Relaxed point defects in ZrO2 (Pca21)

Each is one defect in a periodic cell, named by the atoms that it adds and removes. Nearby atoms may have rearranged, and its site needn't be the most stable one. Unless it was free, the lattice is the bulk crystal's, which may come from another functional.

C in place of one O atom (CO63Zr32, charge +4), loosely relaxed in r2SCAN:
96
Lattice="10.5737 0 0 5.2868 -10.1458 0 5.2868 0 -10.1966" pbc="T T T"
Zr 10.736 -8.967 -10.182
Zr 16.034 -8.951 -10.185
Zr 10.755 -3.849 -10.171
Zr 13.356 -6.253 -10.121
Zr 8.084 -1.104 -10.144
O 17.239 -5.262 -8.982
O 9.278 -4.789 -8.952
O 14.608 -9.903 -8.916
O 19.928 -9.945 -8.904
O 14.629 -4.851 -8.896
O 6.709 -0.156 -8.891
O 11.986 -0.147 -8.924
O 11.972 -5.198 -8.756
O 11.321 -2.777 -8.462
O 11.291 -7.93 -8.39
O 16.559 -7.941 -8.356
O 8.587 -7.24 -8.362
O 5.966 -2.871 -8.377
O 8.661 -2.149 -8.399
O 13.94 -2.144 -8.395
O 13.925 -7.224 -8.327
Zr 10.302 -6.232 -7.827
Zr 13.045 -8.91 -7.675
Zr 15.71 -6.227 -7.663
Zr 7.743 -3.851 -7.686
Zr 13.113 -3.766 -7.654
Zr 5.15 -1.16 -7.652
Zr 10.407 -1.13 -7.684
Zr 18.33 -8.955 -7.639
O 14.408 -9.851 -6.35
O 6.5 -5.227 -6.358
O 9.194 -4.874 -6.359
O 11.802 -0.198 -6.368
O 9.152 -9.941 -6.334
O 14.395 -4.887 -6.336
O 6.519 -0.079 -6.345
C 11.33 -6.524 -5.866
O 7.194 -2.818 -5.884
O 4.517 -2.215 -5.901
O 9.835 -2.096 -5.922
O 7.289 -7.943 -5.793
O 12.299 -7.619 -5.806
O 15.183 -7.301 -5.808
O 12.369 -3.024 -5.85
O 10.058 -7.182 -5.692
Zr 8.104 -1.139 -5.15
Zr 16.072 -9.009 -5.067
Zr 8.064 -6.204 -5.072
Zr 5.478 -3.824 -5.088
Zr 13.346 -1.249 -5.146
Zr 10.683 -9.097 -4.997
Zr 13.731 -6.249 -4.911
Zr 10.506 -3.638 -4.871
O 11.643 -5.655 -4.792
O 9.336 -10.021 -3.8
O 14.637 -9.998 -3.802
O 6.744 -5.261 -3.769
O 6.717 -0.204 -3.819
O 12.001 -0.245 -3.81
O 9.347 -4.958 -3.734
O 14.712 -4.881 -3.728
O 8.886 -2.392 -3.526
O 3.45 -2.22 -3.428
O 8.647 -7.333 -3.3
O 6.105 -2.834 -3.328
O 6 -7.995 -3.246
O 11.284 -8.014 -3.22
O 13.984 -7.268 -3.166
O 11.448 -2.964 -3.191
Zr 7.764 -8.988 -2.529
Zr 13.053 -8.988 -2.514
Zr 10.347 -6.359 -2.484
Zr 7.799 -3.887 -2.52
Zr 5.149 -1.199 -2.544
Zr 10.431 -1.188 -2.519
Zr 5.224 -6.291 -2.425
Zr 13.303 -3.623 -2.216
O 11.861 -5.212 -1.491
O 9.185 -9.984 -1.253
O 14.453 -9.978 -1.27
O 6.51 -0.198 -1.26
O 6.539 -5.241 -1.17
O 3.927 -4.962 -1.221
O 9.135 -4.914 -1.222
O 1.234 -0.211 -1.247
O 4.353 -2.389 -0.965
O 7.157 -2.809 -0.792
O 9.792 -2.238 -0.801
O 12.495 -7.958 -0.732
O 7.226 -7.947 -0.726
O 9.845 -7.243 -0.678
O 4.594 -7.252 -0.621
O 1.868 -2.835 -0.574
Zr 13.334 -6.262 -0.036
Zr 10.692 -3.915 -0.037
Zr 8.08 -1.154 -0.001

C in place of one O atom (CO127Zr64, charge -2), relaxed in r2SCAN:
192
Lattice="0 10.1458 10.1966 0 10.1458 -10.1966 -10.5737 10.1458 0" pbc="T T T"
O -1.23 10.338 -8.939
O -3.863 15.031 -8.923
O -6.505 15.405 -8.926
O -9.178 20.007 -8.928
O -1.93 13.022 -8.392
O -7.216 18.085 -8.379
Zr -0.17 8.963 -7.678
Zr -2.794 11.333 -7.673
Zr -5.446 14.036 -7.668
Zr -8.095 16.405 -7.653
O -1.423 10.336 -6.383
O -4.071 15.026 -6.375
O -6.713 15.4 -6.376
O -9.364 20.097 -6.37
O -5.991 13.021 -5.865
O -0.711 7.956 -5.826
O -3.341 12.342 -5.828
O -0.696 13.036 -5.827
O -8.636 17.414 -5.832
O -3.361 17.411 -5.828
O -5.995 18.076 -5.825
O -8.609 22.45 -5.754
Zr -2.474 8.969 -5.109
Zr -5.117 11.348 -5.106
Zr -7.768 14.029 -5.115
Zr -2.476 14.047 -5.107
Zr -10.404 16.41 -5.097
Zr -5.125 16.384 -5.097
Zr -7.752 19.1 -5.093
Zr -10.411 21.484 -5.105
O -6.487 10.306 -3.85
O -1.201 5.246 -3.823
O -3.853 9.96 -3.823
O -1.213 10.329 -3.83
O -9.124 15.031 -3.813
O -3.855 15.031 -3.818
O -6.5 15.381 -3.823
O -1.209 15.396 -3.813
O -9.143 20.099 -3.824
O -3.853 20.102 -3.819
O -6.502 20.473 -3.803
O -9.145 25.17 -3.815
O -7.192 12.981 -3.363
O -1.939 7.951 -3.283
O -4.585 12.337 -3.269
O -1.932 13.023 -3.286
O -9.871 17.415 -3.287
O -4.583 17.406 -3.279
O -7.223 18.082 -3.27
O -1.94 18.078 -3.289
O -9.879 22.472 -3.26
O -7.233 23.186 -3.248
Zr -0.145 3.861 -2.551
Zr -2.8 6.251 -2.557
Zr -5.447 8.963 -2.557
Zr -0.161 8.958 -2.564
Zr -8.103 11.307 -2.625
Zr -2.815 11.339 -2.562
Zr -0.165 14.033 -2.555
Zr -8.099 21.477 -2.562
Zr -5.515 14.023 -2.497
Zr -8.083 16.364 -2.503
Zr -2.82 16.395 -2.549
Zr -5.457 19.093 -2.545
O -1.456 5.261 -1.274
O -4.082 9.964 -1.273
O -6.725 10.33 -1.297
O -1.442 10.343 -1.279
O -4.084 15.009 -1.26
O -9.433 15.067 -1.255
O -6.71 15.424 -1.265
O -1.439 15.396 -1.272
O -9.37 20.118 -1.283
O -4.099 20.104 -1.27
O -6.73 20.482 -1.271
O -9.366 25.171 -1.27
O -8.726 12.405 -1.017
O -0.815 2.822 -0.857
O -3.361 7.271 -0.736
O -5.999 7.947 -0.741
O -0.725 7.976 -0.738
O -3.371 12.345 -0.744
O -6.082 12.99 -0.704
O -0.72 13.028 -0.732
O -3.376 17.397 -0.734
O -8.661 17.45 -0.744
O -6.002 18.105 -0.713
O -0.717 18.078 -0.727
O -8.645 22.486 -0.731
O -3.383 22.482 -0.735
O -6.003 23.177 -0.728
O -8.637 27.533 -0.714
Zr -2.479 3.882 -0.014
Zr -5.128 6.258 -0.004
Zr -7.772 8.959 -0.026
Zr -2.493 8.969 -0.014
Zr -5.142 11.341 -0.003
Zr -10.36 11.373 -0.006
Zr -2.489 14.031 -0.006
Zr -10.424 16.429 -0.001
Zr -5.182 16.359 -0.007
Zr -7.775 19.117 -0.011
Zr -2.499 19.097 -0.021
Zr -10.418 21.48 -0.016
Zr -5.133 21.478 -0.014
Zr -7.771 24.182 -0.015
Zr -10.414 26.543 -0.004
Zr -7.985 13.778 0.296
O -1.224 5.268 1.262
O -3.867 9.949 1.278
O -6.516 10.312 1.26
O -1.225 10.34 1.264
O -3.853 15.039 1.282
O -9.127 15.209 1.291
O -6.505 15.367 1.316
O -1.222 15.407 1.272
O -9.148 20.124 1.258
O -3.865 20.101 1.271
O -6.499 20.487 1.274
O -9.143 25.168 1.277
C -9.57 12.559 1.54
O -4.58 7.262 1.818
O -1.941 7.957 1.814
O -4.511 12.348 1.794
O -1.918 13.028 1.806
O -4.59 17.403 1.832
O -9.858 17.47 1.833
O -7.215 18.125 1.818
O -1.941 18.103 1.817
O -9.863 22.488 1.806
O -4.573 22.483 1.814
O -7.215 23.174 1.802
O -9.884 27.522 1.84
O -7.016 12.939 1.926
Zr -0.115 3.881 2.514
Zr -2.803 6.254 2.541
Zr -5.454 8.964 2.549
Zr -0.169 8.974 2.538
Zr -8.158 11.308 2.545
Zr -2.804 11.329 2.533
Zr -0.159 14.041 2.534
Zr -2.803 16.413 2.544
Zr -5.434 19.117 2.536
Zr -8.086 21.479 2.526
Zr -5.396 14.042 2.564
Zr -8.057 16.443 2.57
O -4.053 9.952 3.821
O -1.429 10.331 3.819
O -9.327 15.036 3.839
O -4.038 15.052 3.844
O -6.687 15.415 3.846
O -1.418 15.415 3.821
O -9.344 20.101 3.799
O -4.066 20.114 3.825
O -6.707 20.482 3.814
O -9.359 25.176 3.832
O -1.446 5.306 3.858
O -6.666 10.309 3.858
O -0.719 13.02 4.327
O -8.638 22.484 4.327
O -0.702 7.963 4.375
O -3.356 12.342 4.351
O -5.952 13.058 4.443
O -8.638 17.411 4.397
O -3.353 17.425 4.369
O -5.995 18.095 4.358
Zr -2.482 8.956 5.091
Zr -5.122 11.319 5.095
Zr -7.755 14.032 5.097
Zr -2.469 14.034 5.083
Zr -10.415 16.396 5.093
Zr -5.118 16.405 5.1
Zr -7.758 19.111 5.076
Zr -10.419 21.469 5.054
O -9.161 20.084 6.335
O -1.211 10.324 6.358
O -3.853 15.031 6.379
O -6.5 15.412 6.385
O -9.869 22.492 6.799
O -4.588 12.328 6.934
O -1.946 13.012 6.865
O -9.874 17.394 6.937
O -4.581 17.411 6.919
O -7.226 18.099 6.917
Zr -0.173 8.959 7.641
Zr -2.796 11.333 7.645
Zr -5.448 14.03 7.639
Zr -8.097 16.402 7.641
O -1.482 10.257 8.88
O -4.082 15.035 8.924
O -6.719 15.406 8.925
O -9.333 20.074 8.894

C in place of one O atom (CO127Zr64, charge -1, atomic moments summing to 0.6 μB), loosely relaxed in r2SCAN:
192
Lattice="0 10.1458 10.1966 0 10.1458 -10.1966 -10.5737 10.1458 0" pbc="T T T"
O -1.225 10.35 -8.938
O -3.88 15.034 -8.924
O -6.505 15.406 -8.921
O -9.14 19.997 -8.941
O -7.203 18.085 -8.378
O -1.998 13.085 -8.344
Zr -0.145 8.985 -7.674
Zr -2.791 11.348 -7.665
Zr -5.449 14.035 -7.656
Zr -8.089 16.405 -7.649
O -1.407 10.348 -6.388
O -4.077 15.036 -6.37
O -6.714 15.398 -6.368
O -9.321 20.062 -6.368
O -0.702 7.962 -5.828
O -3.339 12.337 -5.813
O -5.99 13.03 -5.823
O -8.624 17.393 -5.808
O -3.362 17.424 -5.827
O -5.997 18.083 -5.828
O -0.699 13.09 -5.734
O -8.551 22.421 -5.688
Zr -10.38 21.507 -5.151
Zr -2.461 8.978 -5.119
Zr -5.114 11.336 -5.112
Zr -7.768 14.035 -5.104
Zr -2.48 14.042 -5.091
Zr -10.406 16.412 -5.107
Zr -5.123 16.402 -5.101
Zr -7.763 19.109 -5.1
O -1.214 5.263 -3.83
O -3.852 9.962 -3.829
O -6.495 10.332 -3.834
O -1.21 10.354 -3.842
O -9.141 15.034 -3.819
O -3.862 15.038 -3.812
O -6.501 15.407 -3.814
O -1.213 15.418 -3.802
O -9.151 20.1 -3.822
O -3.854 20.108 -3.822
O -6.501 20.483 -3.811
O -9.143 25.18 -3.808
O -1.93 7.969 -3.283
O -4.581 12.336 -3.273
O -7.214 13.027 -3.283
O -9.867 17.412 -3.272
O -4.577 17.414 -3.27
O -7.218 18.1 -3.266
O -1.932 18.099 -3.282
O -1.957 13.053 -3.234
O -9.879 22.475 -3.247
O -7.219 23.197 -3.236
Zr -0.167 3.887 -2.563
Zr -2.795 6.266 -2.561
Zr -5.437 8.967 -2.563
Zr -0.155 8.982 -2.574
Zr -8.086 11.32 -2.575
Zr -2.798 11.334 -2.56
Zr -8.095 16.402 -2.55
Zr -8.099 21.481 -2.569
Zr -5.453 14.03 -2.544
Zr -0.164 14.033 -2.55
Zr -2.8 16.408 -2.549
Zr -5.448 19.113 -2.55
O -1.423 5.269 -1.284
O -4.058 9.957 -1.279
O -6.694 10.345 -1.286
O -1.42 10.34 -1.283
O -9.367 15.033 -1.269
O -4.075 15.035 -1.267
O -6.723 15.402 -1.264
O -1.43 15.41 -1.261
O -9.355 20.107 -1.277
O -4.08 20.11 -1.271
O -6.718 20.485 -1.271
O -9.357 25.176 -1.266
O -0.749 2.868 -0.789
O -8.632 12.349 -0.768
O -3.345 7.266 -0.729
O -5.984 7.951 -0.745
O -0.705 7.967 -0.73
O -3.348 12.336 -0.721
O -5.994 13.033 -0.713
O -0.702 13.035 -0.71
O -8.637 17.414 -0.727
O -3.354 17.411 -0.725
O -5.994 18.103 -0.722
O -0.701 18.097 -0.726
O -8.632 22.48 -0.72
O -3.359 22.484 -0.723
O -5.987 23.186 -0.714
O -8.629 27.54 -0.714
Zr -2.476 3.896 -0.004
Zr -5.125 6.255 -0.007
Zr -7.756 8.962 -0.022
Zr -2.475 8.965 -0.01
Zr -5.118 11.327 -0.013
Zr -10.381 11.354 -0.021
Zr -7.784 14.027 0.013
Zr -2.48 14.037 -0.004
Zr -10.414 16.414 -0.012
Zr -5.127 16.401 0.001
Zr -7.77 19.114 -0.01
Zr -2.48 19.113 -0.008
Zr -10.405 21.478 -0.009
Zr -5.129 21.481 -0.005
Zr -7.767 24.182 -0.007
Zr -10.41 26.548 0.003
O -1.247 5.307 1.256
O -3.854 9.964 1.273
O -6.49 10.317 1.264
O -1.212 10.339 1.268
O -3.856 15.036 1.278
O -9.144 15.061 1.284
O -6.5 15.407 1.283
O -1.216 15.405 1.28
O -9.144 20.108 1.27
O -3.86 20.109 1.272
O -6.504 20.477 1.275
O -9.144 25.17 1.281
O -4.571 7.267 1.812
O -1.939 7.974 1.832
O -4.582 12.336 1.824
O -7.229 13.033 1.835
O -1.938 13.033 1.826
O -9.866 17.418 1.826
O -4.575 17.414 1.823
O -7.217 18.107 1.823
O -1.926 18.108 1.818
O -9.867 22.48 1.825
O -4.595 22.47 1.834
O -7.225 23.176 1.823
C -9.91 12.291 1.91
O -9.876 27.526 1.852
Zr -2.813 6.263 2.538
Zr -5.442 8.961 2.546
Zr -0.159 8.968 2.541
Zr -8.091 11.291 2.537
Zr -2.8 11.332 2.54
Zr -0.157 14.036 2.543
Zr -2.797 16.413 2.542
Zr -5.439 19.116 2.541
Zr -8.09 21.478 2.538
Zr -0.179 3.958 2.566
Zr -5.449 14.035 2.55
Zr -8.085 16.411 2.554
O -4.053 9.959 3.823
O -1.42 10.34 3.819
O -4.063 15.04 3.823
O -6.704 15.412 3.829
O -1.423 15.411 3.821
O -9.35 20.11 3.814
O -4.056 20.112 3.819
O -6.704 20.483 3.818
O -9.359 25.173 3.831
O -1.46 5.309 3.862
O -6.664 10.304 3.853
O -9.34 15.046 3.851
O -0.698 7.97 4.379
O -3.348 12.337 4.364
O -5.97 13.042 4.384
O -0.705 13.032 4.365
O -8.636 17.42 4.376
O -3.345 17.418 4.369
O -5.988 18.105 4.369
O -8.631 22.483 4.366
Zr -2.475 8.964 5.09
Zr -5.119 11.326 5.092
Zr -7.759 14.03 5.107
Zr -2.478 14.036 5.082
Zr -10.412 16.411 5.109
Zr -5.118 16.405 5.089
Zr -7.762 19.112 5.084
Zr -10.408 21.479 5.082
O -1.209 10.338 6.367
O -3.852 15.036 6.372
O -6.494 15.411 6.377
O -9.144 20.108 6.353
O -4.58 12.338 6.926
O -1.938 13.027 6.895
O -9.858 17.413 6.93
O -4.571 17.413 6.915
O -7.218 18.106 6.919
O -9.858 22.485 6.902
Zr -0.159 8.97 7.642
Zr -2.8 11.335 7.642
Zr -5.441 14.037 7.645
Zr -8.087 16.405 7.647
O -1.451 10.297 8.898
O -4.062 15.038 8.922
O -6.708 15.408 8.926
O -9.323 20.089 8.892

C in place of one O atom (CO127Zr64, charge +1, atomic moments summing to 0.6 μB), loosely relaxed in r2SCAN:
192
Lattice="0 10.1458 10.1966 0 10.1458 -10.1966 -10.5737 10.1458 0" pbc="T T T"
O -1.192 10.365 -8.918
O -3.853 15.021 -8.916
O -6.5 15.413 -8.92
O -9.184 20.036 -8.933
O -1.811 12.993 -8.414
O -7.235 18.119 -8.346
Zr -0.187 8.937 -7.665
Zr -2.788 11.333 -7.651
Zr -5.445 14.039 -7.654
Zr -8.09 16.392 -7.649
O -1.415 10.332 -6.372
O -4.061 15.029 -6.364
O -6.714 15.387 -6.372
O -9.364 20.028 -6.349
O -6.666 20.386 -6.274
O -0.729 7.935 -5.844
O -3.341 12.343 -5.827
O -5.994 13.021 -5.834
O -0.702 13.047 -5.849
O -8.629 17.374 -5.8
O -3.363 17.422 -5.83
O -5.995 18.047 -5.818
O -8.611 22.4 -5.753
Zr -2.476 8.973 -5.097
Zr -5.123 11.336 -5.106
Zr -7.772 14.029 -5.106
Zr -2.477 14.041 -5.093
Zr -10.417 16.396 -5.11
Zr -5.119 16.377 -5.089
Zr -10.407 21.496 -5.102
Zr -7.759 19.039 -5.028
O -1.216 5.259 -3.82
O -3.863 9.965 -3.819
O -6.504 10.331 -3.827
O -1.216 10.339 -3.822
O -9.154 15.028 -3.827
O -3.86 15.022 -3.8
O -6.506 15.399 -3.812
O -1.217 15.408 -3.814
O -9.145 20.103 -3.81
O -3.854 20.114 -3.812
O -6.489 20.468 -3.777
O -9.15 25.171 -3.826
O -1.934 7.961 -3.275
O -4.593 12.34 -3.265
O -7.222 13.031 -3.283
O -1.936 13.028 -3.279
O -9.864 17.428 -3.296
O -4.576 17.41 -3.272
O -1.941 18.101 -3.265
O -9.873 22.485 -3.266
O -7.206 23.167 -3.291
O -7.205 18.093 -3.243
Zr -0.17 3.874 -2.573
Zr -5.452 8.972 -2.55
Zr -0.162 8.981 -2.556
Zr -8.098 11.327 -2.583
Zr -2.812 11.337 -2.553
Zr -8.112 16.406 -2.57
Zr -8.089 21.476 -2.554
Zr -2.797 6.265 -2.549
Zr -5.465 14.03 -2.53
Zr -0.165 14.038 -2.549
Zr -2.817 16.407 -2.54
Zr -5.428 19.105 -2.523
O -1.426 5.264 -1.271
O -4.077 9.964 -1.271
O -6.723 10.331 -1.268
O -1.437 10.355 -1.275
O -9.386 15.056 -1.289
O -6.74 15.441 -1.267
O -1.437 15.41 -1.266
O -9.361 20.121 -1.272
O -4.064 20.119 -1.263
O -6.714 20.483 -1.253
O -9.359 25.181 -1.276
O -4.097 15.036 -1.243
O -0.737 2.857 -0.785
O -8.685 12.356 -0.84
O -8.661 17.441 -0.759
O -3.352 7.27 -0.72
O -5.995 7.954 -0.717
O -0.724 7.998 -0.723
O -3.392 12.353 -0.724
O -6.078 13.028 -0.692
O -0.724 13.038 -0.717
O -3.373 17.413 -0.713
O -5.988 18.102 -0.705
O -0.711 18.1 -0.72
O -8.643 22.495 -0.734
O -3.359 22.494 -0.738
O -5.992 23.175 -0.734
O -8.638 27.548 -0.725
Zr -7.884 14.092 -0.088
Zr -2.474 3.892 -0.019
Zr -5.119 6.246 -0.015
Zr -7.762 8.936 -0.02
Zr -2.497 8.985 -0.004
Zr -10.395 11.326 -0.043
Zr -5.152 11.341 -0.019
Zr -2.489 14.041 -0.002
Zr -5.147 16.393 0.027
Zr -10.422 16.463 -0.004
Zr -7.77 19.117 -0.008
Zr -2.482 19.112 -0.02
Zr -10.414 21.485 -0.008
Zr -5.123 21.487 0.006
Zr -7.766 24.182 -0.008
Zr -10.412 26.542 -0.004
O -9.138 15.203 1.237
O -1.247 5.312 1.27
O -3.883 9.983 1.284
O -6.514 10.329 1.306
O -1.233 10.356 1.272
O -3.831 15.054 1.305
O -6.504 15.225 1.29
O -1.211 15.409 1.281
O -9.142 20.12 1.273
O -3.844 20.104 1.283
O -6.491 20.475 1.289
O -9.141 25.171 1.273
C -9.345 12.619 1.742
O -7.964 12.919 1.741
O -4.587 7.254 1.816
O -1.959 7.986 1.833
O -4.709 12.362 1.813
O -1.976 13.035 1.828
O -9.879 17.466 1.838
O -7.199 18.069 1.792
O -1.947 18.118 1.81
O -9.871 22.487 1.822
O -4.533 22.499 1.818
O -7.202 23.167 1.808
O -9.875 27.528 1.842
O -4.599 17.385 1.851
Zr -0.205 4 2.539
Zr -2.82 6.281 2.543
Zr -0.178 8.992 2.545
Zr -2.833 11.338 2.546
Zr -0.167 14.033 2.54
Zr -5.438 19.116 2.547
Zr -8.088 21.481 2.541
Zr -5.428 8.929 2.569
Zr -8.072 11.036 2.637
Zr -5.348 14.099 2.623
Zr -8.085 16.426 2.565
Zr -2.784 16.43 2.557
O -1.432 5.309 3.842
O -4.072 9.967 3.839
O -1.454 10.356 3.822
O -9.346 15.028 3.822
O -4.058 15.062 3.849
O -6.699 15.4 3.83
O -1.432 15.403 3.829
O -9.359 20.109 3.82
O -4.063 20.115 3.825
O -6.713 20.475 3.824
O -9.364 25.167 3.819
O -3.405 12.381 4.333
O -6.056 12.976 4.27
O -0.706 7.98 4.392
O -0.724 13.026 4.362
O -8.64 17.41 4.382
O -3.36 17.426 4.381
O -6.005 18.107 4.368
O -8.639 22.481 4.361
Zr -2.484 8.964 5.097
Zr -5.131 11.321 5.113
Zr -7.783 14.006 5.089
Zr -2.474 14.036 5.1
Zr -10.413 16.416 5.105
Zr -5.136 16.437 5.123
Zr -7.773 19.116 5.094
Zr -10.419 21.476 5.08
O -1.217 10.333 6.373
O -3.857 15.044 6.379
O -6.507 15.394 6.371
O -9.157 20.094 6.368
O -4.569 12.352 6.898
O -1.935 13.024 6.894
O -9.865 17.402 6.929
O -4.583 17.415 6.936
O -7.219 18.097 6.921
O -9.866 22.485 6.873
Zr -0.168 8.956 7.635
Zr -2.799 11.336 7.644
Zr -5.443 14.04 7.641
Zr -8.091 16.392 7.633
O -1.423 10.329 8.917
O -4.062 15.032 8.924
O -6.708 15.407 8.92
O -9.359 20.105 8.914

Fe in place of one Zr atom (FeO64Zr31, charge -2, atomic moments summing to 3.9 μB), loosely relaxed in r2SCAN:
96
Lattice="10.5737 0 0 5.2868 -10.1458 0 5.2868 0 -10.1966" pbc="T T T"
Fe 10.8 -8.793 -10.059
O 19.879 -9.94 -8.952
O 14.626 -9.957 -8.938
O 11.996 -5.263 -8.911
O 17.283 -5.27 -8.912
O 9.352 -4.868 -8.916
O 14.644 -4.879 -8.909
O 6.713 -0.168 -8.915
O 11.967 -0.203 -8.945
O 16.568 -7.967 -8.37
O 13.929 -7.265 -8.376
O 5.996 -2.87 -8.374
O 11.285 -2.888 -8.371
O 8.633 -2.186 -8.358
O 13.928 -2.19 -8.363
O 8.627 -7.231 -8.335
O 11.291 -7.946 -8.173
Zr 13.034 -8.96 -7.654
Zr 18.364 -8.981 -7.704
Zr 15.703 -6.26 -7.658
Zr 7.76 -3.888 -7.656
Zr 10.4 -1.183 -7.679
Zr 5.122 -1.12 -7.721
Zr 10.408 -6.25 -7.626
Zr 13.061 -3.888 -7.649
O 14.453 -9.963 -6.394
O 9.167 -9.94 -6.385
O 6.493 -5.259 -6.362
O 11.794 -5.256 -6.351
O 9.137 -4.879 -6.354
O 14.434 -4.883 -6.363
O 6.514 -0.204 -6.369
O 11.816 -0.199 -6.408
O 7.242 -7.962 -5.84
O 15.161 -7.261 -5.833
O 9.883 -7.234 -5.759
O 7.229 -2.891 -5.815
O 12.517 -2.885 -5.813
O 4.588 -2.182 -5.835
O 9.881 -2.189 -5.839
O 12.552 -7.989 -5.741
Zr 10.747 -8.959 -5.109
Zr 16.041 -8.973 -5.14
Zr 8.086 -6.271 -5.082
Zr 13.393 -6.258 -5.087
Zr 5.445 -3.879 -5.096
Zr 10.737 -3.877 -5.078
Zr 8.107 -1.185 -5.111
Zr 13.398 -1.178 -5.121
O 14.654 -9.949 -3.861
O 11.992 -0.179 -3.866
O 9.356 -9.966 -3.834
O 12.01 -5.261 -3.811
O 6.73 -5.248 -3.809
O 9.37 -4.895 -3.811
O 14.66 -4.903 -3.806
O 6.718 -0.2 -3.824
O 11.263 -7.974 -3.254
O 5.994 -7.946 -3.325
O 8.629 -7.267 -3.254
O 13.916 -7.258 -3.258
O 5.989 -2.879 -3.27
O 11.279 -2.885 -3.254
O 3.348 -2.197 -3.287
O 8.65 -2.218 -3.32
Zr 13.067 -8.98 -2.555
Zr 5.118 -1.176 -2.557
Zr 7.716 -8.973 -2.522
Zr 5.121 -6.306 -2.497
Zr 10.407 -6.271 -2.55
Zr 7.775 -3.88 -2.55
Zr 13.052 -3.887 -2.538
Zr 10.42 -1.14 -2.517
O 14.328 -10.09 -1.382
O 9.161 -9.939 -1.281
O 11.794 -5.278 -1.271
O 6.495 -5.246 -1.264
O 3.861 -4.878 -1.265
O 9.137 -4.894 -1.269
O 1.303 -0.29 -1.329
O 6.464 -0.183 -1.28
O 7.251 -7.937 -0.756
O 12.509 -7.981 -0.709
O 4.557 -7.268 -0.717
O 9.884 -7.244 -0.709
O 1.954 -2.923 -0.693
O 7.213 -2.874 -0.732
O 4.562 -2.185 -0.73
O 9.868 -2.225 -0.723
Zr 10.722 -8.963 -0.019
Zr 8.069 -6.276 -0.011
Zr 13.415 -6.292 -0.007
Zr 5.441 -3.878 -0.01
Zr 10.743 -3.903 -0.001
Zr 8.108 -1.159 -0.017
Zr 2.758 -1.148 -0.025

Fe in place of one Zr atom (FeO64Zr31, charge +2, atomic moments summing to 2 μB), loosely relaxed in r2SCAN:
96
Lattice="10.5737 0 0 5.2868 -10.1458 0 5.2868 0 -10.1966" pbc="T T T"
Zr 16.006 -8.947 -10.181
Zr 8.085 -1.221 -10.167
Zr 18.614 -6.305 -10.11
Zr 13.389 -6.224 -10.149
Fe 10.993 -8.865 -9.997
O 20.105 -9.876 -9.106
O 14.692 -9.967 -8.917
O 12.008 -5.244 -8.879
O 17.299 -5.236 -8.902
O 9.368 -4.861 -8.89
O 14.652 -4.865 -8.897
O 6.755 -0.076 -8.949
O 12.064 -0.142 -8.902
O 11.28 -7.944 -8.435
O 16.601 -7.9 -8.41
O 13.946 -7.242 -8.353
O 6.05 -2.814 -8.425
O 11.323 -2.842 -8.429
O 8.66 -2.171 -8.379
O 13.961 -2.134 -8.373
O 8.658 -7.221 -8.331
Zr 18.367 -8.913 -7.658
Zr 5.154 -1.119 -7.723
Zr 13.126 -8.94 -7.631
Zr 10.408 -6.206 -7.612
Zr 15.71 -6.243 -7.618
Zr 7.779 -3.873 -7.628
Zr 13.071 -3.851 -7.627
Zr 10.462 -1.169 -7.645
O 9.172 -9.938 -6.442
O 14.462 -9.948 -6.384
O 6.499 -5.234 -6.356
O 9.145 -4.886 -6.351
O 6.531 -0.171 -6.405
O 11.787 -5.223 -6.345
O 14.423 -4.877 -6.344
O 11.81 -0.168 -6.349
O 7.215 -7.938 -5.85
O 12.487 -7.921 -5.871
O 4.572 -2.173 -5.862
O 9.858 -2.201 -5.865
O 9.86 -7.265 -5.825
O 15.145 -7.268 -5.82
O 7.209 -2.867 -5.832
O 12.484 -2.841 -5.844
Zr 10.735 -8.967 -5.116
Zr 16.029 -8.959 -5.091
Zr 8.089 -6.269 -5.088
Zr 13.378 -6.254 -5.084
Zr 5.432 -3.858 -5.115
Zr 10.728 -3.871 -5.084
Zr 8.097 -1.168 -5.133
Zr 13.389 -1.155 -5.136
O 14.643 -9.965 -3.864
O 9.336 -9.958 -3.839
O 6.698 -5.265 -3.805
O 12.011 -5.254 -3.798
O 9.367 -4.906 -3.805
O 14.664 -4.887 -3.792
O 6.704 -0.211 -3.832
O 12.01 -0.217 -3.754
O 8.679 -2.27 -3.356
O 6.012 -7.95 -3.293
O 11.268 -7.952 -3.313
O 13.953 -7.277 -3.264
O 6.007 -2.863 -3.283
O 11.3 -2.865 -3.266
O 3.356 -2.259 -3.339
O 8.606 -7.272 -3.248
Zr 13.031 -8.969 -2.565
Zr 5.151 -6.281 -2.587
Zr 7.722 -8.956 -2.509
Zr 10.404 -6.281 -2.547
Zr 13.066 -3.953 -2.513
Zr 7.772 -3.929 -2.542
Zr 5.09 -1.163 -2.549
Zr 10.365 -1.115 -2.49
O 8.885 -0.054 -1.446
O 9.034 -10.04 -1.275
O 9.137 -4.901 -1.253
O 6.277 -10.131 -1.177
O 6.494 -5.338 -1.239
O 11.767 -5.268 -1.246
O 3.862 -5.095 -1.229
O 6.363 -0.169 -1.249
O 9.806 -7.302 -0.751
O 1.912 -2.852 -0.78
O 7.199 -2.901 -0.766
O 4.523 -2.286 -0.782
O 12.521 -7.949 -0.742
O 9.844 -2.239 -0.746
O 4.716 -7.662 -0.6
O 7.243 -8.032 -0.549
Zr 5.452 -3.915 -0.001
Zr 10.727 -3.884 -0.008
Zr 8.059 -1.198 -0.025
